Relaxed crystal structures

NaCaPO4 (Cmcm), relaxed in r2SCAN:
{"group": "Cmcm", "cell": {"a": 5.584, "b": 8.907, "c": 7.068}, "sites": [["Na", "4c", 0, 0.3157, 0.25], ["Ca", "4a", 0, 0, 0], ["P", "4c", 0, 0.6512, 0.25], ["O", "8f", 0, 0.2515, 0.5722], ["O", "8g", 0.2257, 0.5474, 0.25]]}

AgMgPO4 (Cmcm), relaxed in r2SCAN:
{"group": "Cmcm", "cell": {"a": 5.369, "b": 8.686, "c": 6.739}, "sites": [["Ag", "4c", 0, 0.3235, 0.25], ["Mg", "4a", 0, 0, 0], ["P", "4c", 0, 0.67, 0.25], ["O", "8f", 0, 0.2242, 0.5685], ["O", "8g", 0.235, 0.5627, 0.25]]}

LiCaPO4 (Cmcm), relaxed in r2SCAN:
{"group": "Cmcm", "cell": {"a": 5.774, "b": 8.717, "c": 6.496}, "sites": [["Li", "4c", 0, 0.343, 0.25], ["Ca", "4a", 0, 0, 0], ["P", "4c", 0, 0.6403, 0.25], ["O", "8f", 0, 0.2626, 0.554], ["O", "8g", 0.2141, 0.5304, 0.25]]}
